Relaxed structures from a DFT study of the reaction Sn (second layer) + Si (top layer) → Sn (top layer) + Si (second layer) (direct exchange between the top two layers; the two bonded atoms swap places directly, with no adatom or vacancy to help) on clean Si(001)-2×1

They can include metastable forms and reference structures, such as a clean host or a free molecule. Learned potentials proposed many of the starting structures, and made any amorphous part.

A slab (H32Si111Sn), relaxed in r2SCAN+rVV10 with the first 64 atoms held:
144
Lattice="15.3748 0 0 0 15.3748 0 0 0 22.5" pbc="T T F"
H 1.922 0.789 6
H 5.766 0.789 6
H 9.609 0.789 6
H 13.453 0.789 6
H 1.922 3.055 6
H 5.766 3.055 6
H 9.609 3.055 6
H 13.453 3.055 6
H 1.922 4.633 6
H 5.766 4.633 6
H 9.609 4.633 6
H 13.453 4.633 6
H 1.922 6.899 6
H 5.766 6.899 6
H 9.609 6.899 6
H 13.453 6.899 6
H 1.922 8.476 6
H 5.766 8.476 6
H 9.609 8.476 6
H 13.453 8.476 6
H 1.922 10.742 6
H 5.766 10.742 6
H 9.609 10.742 6
H 13.453 10.742 6
H 1.922 12.32 6
H 5.766 12.32 6
H 9.609 12.32 6
H 13.453 12.32 6
H 1.922 14.586 6
H 5.766 14.586 6
H 9.609 14.586 6
H 13.453 14.586 6
Si 1.922 1.922 6.968
Si 5.766 1.922 6.968
Si 9.609 1.922 6.968
Si 13.453 1.922 6.968
Si 1.922 5.766 6.968
Si 5.766 5.766 6.968
Si 9.609 5.766 6.968
Si 13.453 5.766 6.968
Si 1.922 9.609 6.968
Si 5.766 9.609 6.968
Si 9.609 9.609 6.968
Si 13.453 9.609 6.968
Si 1.922 13.453 6.968
Si 5.766 13.453 6.968
Si 9.609 13.453 6.968
Si 13.453 13.453 6.968
Si 0 1.922 8.327
Si 3.844 1.922 8.327
Si 7.687 1.922 8.327
Si 11.531 1.922 8.327
Si 0 5.766 8.327
Si 3.844 5.766 8.327
Si 7.687 5.766 8.327
Si 11.531 5.766 8.327
Si 0 9.609 8.327
Si 3.844 9.609 8.327
Si 7.687 9.609 8.327
Si 11.531 9.609 8.327
Si 0 13.453 8.327
Si 3.844 13.453 8.327
Si 7.687 13.453 8.327
Si 11.531 13.453 8.327
Si 3.867 0.002 9.689
Si 7.626 0 9.684
Si 15.319 -0.001 9.678
Si 3.899 3.84 9.678
Si 7.67 3.847 9.692
Si 11.589 3.843 9.684
Si 15.349 3.843 9.683
Si 3.85 7.694 9.679
Si 7.625 7.683 9.69
Si 11.542 7.686 9.685
Si 15.304 7.688 9.679
Si 3.916 11.531 9.685
Si 7.674 11.531 9.688
Si 11.597 11.532 9.681
Si 15.367 11.532 9.682
Si 11.553 15.371 9.68
Si 1.896 0.003 10.941
Si 1.942 3.843 10.935
Si 1.881 7.696 10.936
Si 1.961 11.533 10.941
Si 9.645 11.517 10.944
Si 9.585 15.359 10.934
Si 9.641 3.833 10.954
Si 9.582 7.657 10.955
Si 5.781 3.836 11.137
Si 13.475 3.848 11.145
Si 5.72 7.709 11.133
Si 13.42 7.683 11.141
Si 13.489 11.533 11.132
Si 13.434 15.368 11.129
Si 5.744 0.012 11.151
Si 5.802 11.535 11.152
Si 1.864 5.769 12.25
Si 1.926 1.925 12.269
Si 9.627 1.899 12.26
Si 9.643 5.741 12.297
Si 1.926 9.613 12.271
Si 9.62 9.589 12.263
Si 9.617 13.441 12.274
Si 1.928 13.455 12.267
Si 13.467 1.909 12.531
Si 5.617 5.774 12.495
Si 13.465 9.613 12.533
Si 13.462 13.453 12.541
Si 5.781 1.934 12.574
Si 13.437 5.768 12.564
Si 5.78 9.614 12.572
Si 5.773 13.463 12.557
Si 0.107 1.812 13.799
Si 7.836 1.812 13.803
Si 3.739 2.041 13.81
Si 11.453 2.003 13.787
Si 3.649 5.66 13.782
Si 11.434 5.652 13.845
Si 0.081 5.875 13.805
Si 0.106 9.506 13.801
Si 7.831 9.576 13.812
Si 3.741 9.723 13.814
Si 11.446 9.708 13.781
Si 11.441 13.338 13.804
Si 3.741 13.356 13.805
Si 0.111 13.56 13.799
Si 7.796 13.609 13.818
Sn 7.67 5.955 14.047
Si 2.848 0.01 14.533
Si 0.975 3.845 14.536
Si 2.822 7.704 14.536
Si 0.991 11.532 14.54
Si 8.71 11.606 14.506
Si 10.555 15.361 14.539
Si 10.569 7.708 14.576
Si 8.771 3.76 14.671
Si 0.626 0 15.26
Si 8.333 0.017 15.286
Si 11.017 3.792 15.291
Si 3.197 3.854 15.268
Si 0.603 7.692 15.264
Si 3.215 11.541 15.264
Si 10.926 11.522 15.256
Si 8.421 7.971 15.494

A slab (H32Si111Sn), relaxed in r2SCAN+rVV10 with the first 64 atoms held:
144
Lattice="15.3748 0 0 0 15.3748 0 0 0 22.5" pbc="T T F"
H 1.922 0.789 6
H 5.766 0.789 6
H 9.609 0.789 6
H 13.453 0.789 6
H 1.922 3.055 6
H 5.766 3.055 6
H 9.609 3.055 6
H 13.453 3.055 6
H 1.922 4.633 6
H 5.766 4.633 6
H 9.609 4.633 6
H 13.453 4.633 6
H 1.922 6.899 6
H 5.766 6.899 6
H 9.609 6.899 6
H 13.453 6.899 6
H 1.922 8.476 6
H 5.766 8.476 6
H 9.609 8.476 6
H 13.453 8.476 6
H 1.922 10.742 6
H 5.766 10.742 6
H 9.609 10.742 6
H 13.453 10.742 6
H 1.922 12.32 6
H 5.766 12.32 6
H 9.609 12.32 6
H 13.453 12.32 6
H 1.922 14.586 6
H 5.766 14.586 6
H 9.609 14.586 6
H 13.453 14.586 6
Si 1.922 1.922 6.968
Si 5.766 1.922 6.968
Si 9.609 1.922 6.968
Si 13.453 1.922 6.968
Si 1.922 5.766 6.968
Si 5.766 5.766 6.968
Si 9.609 5.766 6.968
Si 13.453 5.766 6.968
Si 1.922 9.609 6.968
Si 5.766 9.609 6.968
Si 9.609 9.609 6.968
Si 13.453 9.609 6.968
Si 1.922 13.453 6.968
Si 5.766 13.453 6.968
Si 9.609 13.453 6.968
Si 13.453 13.453 6.968
Si 0 1.922 8.327
Si 3.844 1.922 8.327
Si 7.687 1.922 8.327
Si 11.531 1.922 8.327
Si 0 5.766 8.327
Si 3.844 5.766 8.327
Si 7.687 5.766 8.327
Si 11.531 5.766 8.327
Si 0 9.609 8.327
Si 3.844 9.609 8.327
Si 7.687 9.609 8.327
Si 11.531 9.609 8.327
Si 0 13.453 8.327
Si 3.844 13.453 8.327
Si 7.687 13.453 8.327
Si 11.531 13.453 8.327
Si 3.905 0 9.679
Si 7.671 0 9.683
Si 11.601 0 9.677
Si 15.36 0 9.684
Si 3.857 3.842 9.68
Si 7.63 3.846 9.688
Si 11.548 3.844 9.686
Si 15.311 3.843 9.678
Si 3.911 7.687 9.687
Si 7.672 7.687 9.689
Si 11.587 7.687 9.69
Si 15.356 7.688 9.684
Si 3.856 11.533 9.681
Si 7.629 11.529 9.688
Si 11.548 11.531 9.686
Si 15.312 11.533 9.678
Si 1.954 0.001 10.94
Si 9.646 -0.001 10.927
Si 1.889 3.842 10.937
Si 1.952 7.687 10.939
Si 1.889 11.532 10.939
Si 9.585 3.85 10.956
Si 9.632 7.687 10.96
Si 9.585 11.524 10.955
Si 5.789 0 11.134
Si 13.484 0 11.138
Si 5.732 3.837 11.133
Si 13.428 3.84 11.134
Si 13.48 7.688 11.142
Si 5.731 11.536 11.134
Si 13.428 11.536 11.134
Si 5.799 7.687 11.152
Si 1.922 1.923 12.267
Si 9.616 1.913 12.26
Si 1.918 5.764 12.263
Si 9.606 5.767 12.302
Si 1.917 9.61 12.266
Si 9.607 9.607 12.299
Si 1.921 13.453 12.266
Si 9.616 13.46 12.261
Si 5.76 1.917 12.544
Si 13.455 1.921 12.544
Si 5.751 5.749 12.548
Si 13.452 5.758 12.541
Si 5.752 9.623 12.547
Si 13.451 9.619 12.54
Si 5.76 13.458 12.545
Si 13.454 13.454 12.546
Si 3.735 1.816 13.805
Si 11.43 1.816 13.796
Si 0.105 2.031 13.8
Si 7.795 1.991 13.783
Si 7.766 5.54 13.792
Si 0.102 5.655 13.797
Si 3.727 5.868 13.801
Si 11.45 5.893 13.83
Si 3.729 9.505 13.802
Si 11.448 9.49 13.827
Si 0.1 9.718 13.799
Si 7.767 9.828 13.788
Si 0.105 13.346 13.8
Si 7.794 13.377 13.785
Si 3.735 13.561 13.803
Si 11.428 13.564 13.799
Si 0.988 0.001 14.533
Si 2.841 3.841 14.54
Si 10.548 3.851 14.52
Si 0.982 7.687 14.531
Si 2.846 11.534 14.536
Si 10.544 11.53 14.523
Si 8.698 15.372 14.521
Sn 8.691 7.684 14.842
Si 8.327 3.77 15.245
Si 8.322 11.597 15.247
Si 3.211 0.001 15.26
Si 10.92 0.003 15.272
Si 0.615 3.844 15.267
Si 3.207 7.687 15.255
Si 0.623 11.532 15.259
Si 11.254 7.691 15.403

A slab (H32Si111Sn), relaxed in r2SCAN+rVV10 with the first 64 atoms held:
144
Lattice="15.3748 0 0 0 15.3748 0 0 0 22.5" pbc="T T F"
H 1.922 0.789 6
H 5.766 0.789 6
H 9.609 0.789 6
H 13.453 0.789 6
H 1.922 3.055 6
H 5.766 3.055 6
H 9.609 3.055 6
H 13.453 3.055 6
H 1.922 4.633 6
H 5.766 4.633 6
H 9.609 4.633 6
H 13.453 4.633 6
H 1.922 6.899 6
H 5.766 6.899 6
H 9.609 6.899 6
H 13.453 6.899 6
H 1.922 8.476 6
H 5.766 8.476 6
H 9.609 8.476 6
H 13.453 8.476 6
H 1.922 10.742 6
H 5.766 10.742 6
H 9.609 10.742 6
H 13.453 10.742 6
H 1.922 12.32 6
H 5.766 12.32 6
H 9.609 12.32 6
H 13.453 12.32 6
H 1.922 14.586 6
H 5.766 14.586 6
H 9.609 14.586 6
H 13.453 14.586 6
Si 1.922 1.922 6.968
Si 5.766 1.922 6.968
Si 9.609 1.922 6.968
Si 13.453 1.922 6.968
Si 1.922 5.766 6.968
Si 5.766 5.766 6.968
Si 9.609 5.766 6.968
Si 13.453 5.766 6.968
Si 1.922 9.609 6.968
Si 5.766 9.609 6.968
Si 9.609 9.609 6.968
Si 13.453 9.609 6.968
Si 1.922 13.453 6.968
Si 5.766 13.453 6.968
Si 9.609 13.453 6.968
Si 13.453 13.453 6.968
Si 0 1.922 8.327
Si 3.844 1.922 8.327
Si 7.687 1.922 8.327
Si 11.531 1.922 8.327
Si 0 5.766 8.327
Si 3.844 5.766 8.327
Si 7.687 5.766 8.327
Si 11.531 5.766 8.327
Si 0 9.609 8.327
Si 3.844 9.609 8.327
Si 7.687 9.609 8.327
Si 11.531 9.609 8.327
Si 0 13.453 8.327
Si 3.844 13.453 8.327
Si 7.687 13.453 8.327
Si 11.531 13.453 8.327
Si 7.678 0.003 9.693
Si 11.588 0.002 9.688
Si 3.865 3.844 9.685
Si 7.626 3.844 9.684
Si 11.55 3.844 9.684
Si 15.315 3.844 9.678
Si 3.905 7.691 9.677
Si 7.678 7.685 9.693
Si 11.588 7.685 9.688
Si 15.36 7.689 9.681
Si 3.856 11.531 9.684
Si 7.618 11.531 9.68
Si 11.544 11.531 9.685
Si 15.308 11.531 9.681
Si 3.905 15.371 9.676
Si 15.361 15.373 9.681
Si 1.894 3.843 10.937
Si 9.584 3.844 10.942
Si 1.953 7.69 10.938
Si 1.887 11.531 10.939
Si 9.571 11.531 10.937
Si 1.954 15.373 10.938
Si 9.642 0.021 10.971
Si 9.643 7.666 10.971
Si 5.74 3.844 11.145
Si 13.431 3.844 11.133
Si 5.788 7.695 11.131
Si 13.485 7.694 11.132
Si 5.731 11.531 11.139
Si 13.423 11.531 11.14
Si 5.787 15.367 11.131
Si 13.485 15.368 11.132
Si 1.924 1.921 12.263
Si 9.6 1.955 12.306
Si 9.6 5.732 12.306
Si 1.924 5.766 12.262
Si 1.921 9.61 12.267
Si 9.602 9.61 12.274
Si 1.921 13.452 12.266
Si 9.602 13.452 12.273
Si 5.757 1.905 12.535
Si 13.468 1.916 12.529
Si 5.757 5.782 12.536
Si 13.469 5.771 12.529
Si 5.762 9.613 12.549
Si 13.453 9.61 12.547
Si 5.762 13.449 12.549
Si 13.454 13.452 12.548
Si 3.737 1.811 13.797
Si 11.461 1.829 13.798
Si 0.11 2.027 13.795
Si 7.758 1.977 13.81
Si 0.111 5.659 13.795
Si 7.759 5.708 13.811
Si 3.736 5.877 13.797
Si 11.461 5.86 13.797
Si 3.734 9.505 13.804
Si 11.427 9.509 13.801
Si 0.105 9.717 13.802
Si 7.783 9.741 13.814
Si 0.105 13.343 13.801
Si 7.784 13.319 13.813
Si 3.734 13.559 13.803
Si 11.427 13.555 13.801
Si 2.856 3.844 14.528
Si 0.991 7.688 14.533
Si 8.673 7.717 14.496
Si 2.846 11.532 14.542
Si 10.538 11.531 14.543
Si 8.674 15.343 14.496
Si 0.991 15.372 14.535
Si 10.674 3.845 14.627
Si 10.894 0.005 15.239
Si 10.893 7.683 15.237
Si 3.214 0 15.262
Si 0.63 3.843 15.253
Si 3.214 7.688 15.261
Si 0.621 11.531 15.265
Si 8.314 11.53 15.285
Sn 8.21 3.842 15.686
